Computed properties of TlAu3O6 (C2/m)

The starting structure is a guess, made by putting other elements into another crystal's structure, and relaxing or resizing it with learned potentials.

We optimised the atoms and lattice with plane-wave HSE06+D3 in VASP, keeping the symmetry. We then ran G0W0@r2SCAN (VASP) on the result. For comparison we relaxed it with r2SCAN+D3(BJ) (our DFT code).

Computing times, on virtual CPUs of a shared AMD EPYC server
Method | k-points | One run
HSE06+D3 (VASP) | 3×3×4 | not given
r2SCAN+D3(BJ) (our DFT code) | 5×5×7 | 73 s on 1 CPU
MS-B86bl (VASP) | 5×5×7 | not given
r2SCAN+rVV10 (our DFT code) | 5×5×7 | 36 s on 1 CPU
HISS (our DFT code) | 3×3×4 | 86 s on 1 CPU
G0W0@r2SCAN (VASP) | 3×3×5 | not given
One run is the wall time to compute the 10-atom cell from scratch, at fixed geometry with those k-points, plus any analysis of its bands, orbitals and charges, which differs between methods. Semilocal runs correct the energies, forces and stresses of HSE06+D3 (VASP) and HISS (our DFT code) for a coarse k-mesh, and a single run's time leaves them out.

The G0W0@r2SCAN k-mesh misses a band edge, which was reached by a step of 0.10 eV along the r2SCAN+D3(BJ) bands. Spin-orbit coupling is left out of the properties listed below, though the crystal holds Tl. HSE06+D3 (VASP): In tests on layered crystals, this functional mostly had a layer's own lattice within 1%, but put the layers 2 to 3% too far apart. The HSE06+D3 k-mesh is coarse, which can put its gap about 0.05 eV off.

The crystal is monoclinic (C2/m). Its primitive cell in POSCAR format:
TlAu3O6
1.0
5.3062 -3.3515 0.1853
5.3062 3.3515 0.1853
-1.0531 0 3.9667
O Au Tl
6 3 1
Direct
0.1518 0.1518 0.531
0.8482 0.8482 0.469
0.8443 0.4058 0.0696
0.1557 0.5942 0.9304
0.5942 0.1557 0.9304
0.4058 0.8443 0.0696
0.5 0.5 0
0 0.5 0.5
0.5 0 0.5
0 0 0

At 0 K, rVV10 in our DFT code finds no imaginary vibration at the zone centre, though the machine-learned potential SevenNet-0+D3(BJ) finds a vibration that is very soft or unstable.

Method | Band gap (eV) | Formation energy (eV/atom) | Volume per atom (Å³) | Harmonic-mean electron mass (m_e)
HSE06+D3 | 2.59 | n/a | 14.24 | n/a
G0W0@r2SCAN | 2.33 | n/a | n/a | n/a
r2SCAN+D3(BJ) | 1.31 | −0.372 | 14.21 | 1.520

In HSE06+D3 the gap is indirect; the valence edge is mainly O p and Au d; the conduction edge is mainly Au d and O p. The hybrid HISS in our DFT code disagrees on the band gap, giving 3.42 eV. Local-orbital LDA in the program SIESTA disagrees on the formation energy, giving −0.521 eV/atom.